Orthorhombic LiMgTlO3 from first principles

This crystal was modelled from LiMgInO3 (Imm2; itself a constructed crystal) by replacing In by Tl.

How was it computed?
r2SCAN: meta-GGA DFT (VASP), gave the structure
HSE06: hybrid DFT (VASP), at the r2SCAN geometry

Computing times, on virtual CPUs of a shared Intel Xeon server
Method | k-points | One run
r2SCAN (VASP) | 8×8×8 | 2.4 min on 1 CPU
r2SCAN+rVV10 (VASP) | 8×8×8 | 2.6 min on 1 CPU
DSH (VASP) | 5×5×5 | 4.8 min on 8 CPUs
HSE06 (VASP) | 5×5×5 | 4.7 min on 6 CPUs
One run is the wall time to compute the 6-atom cell from scratch, at fixed geometry with those k-points, plus any analysis of its bands, orbitals and charges, which differs between methods. One run of DSH (VASP) leaves out the run for its permittivity.

Spin-orbit coupling is left out of the gap, though the crystal holds Tl. A mobility here is the drift mobility that phonons alone allow, with no impurities, defects or alloy disorder; a Hall mobility can be 0.6 to 2 times that. It is from the Boltzmann equation at the r2SCAN geometry, with bands fitted to a separate HSE06 run and spin–orbit coupling added. The phonons and couplings are PBEsol's, as the program for them takes no meta-GGA. The phonons are adjusted to match the speeds of sound and zone-centre vibrations of r2SCAN (VASP), and PBEsol's permittivity is lowered by a rule tuned to measured ones. In tests with r2SCAN the mobility was 0.7 to 1.2 times the highest measured one for the purest crystals (Si, Ge, GaAs and InP). Across 33 crystals this ratio was typically 1.3, as it was with PBEsol, and between 0.8 and 5 in four cases out of five. A change of under about 10% can be numerical.

What does the calculation predict?
Band gap (eV): r2SCAN gives 1.25, HSE06 gives 2.02
Formation energy (eV/atom): r2SCAN gives −1.842
Volume per atom (Å³): r2SCAN gives 11.12
Electron mobility at 300 K (mean over directions), in cm²/(V s): r2SCAN gives 175

In r2SCAN the gap is indirect; the valence edge is mainly O p; the conduction edge is mainly Tl s and O p. The hybrid DSH in the program VASP disagrees on the band gap, giving 2.64 eV. TM in the program VASP has no result, as its relaxation didn't settle in 14 steps.

What is known of its stability?
At 0 K, r2SCAN finds no imaginary vibration at the zone centre.

Where are the atoms?
The crystal is orthorhombic (Imm2). Its primitive cell in JSON:
{"lattice_angstrom": [[-3.1857, 0.0, 0.0], [0.0, 4.261, 0.0], [1.5928, -2.1305, -4.9144]], "species": ["Li", "O", "O", "O", "Mg", "Tl"], "fractional": [[0.0243, 0.0243, 0.0487], [0.9984, 0.4984, 0.9967], [0.6511, 0.1511, 0.3022], [0.2866, 0.7866, 0.5732], [0.6472, 0.6472, 0.2944], [0.33, 0.33, 0.66]]}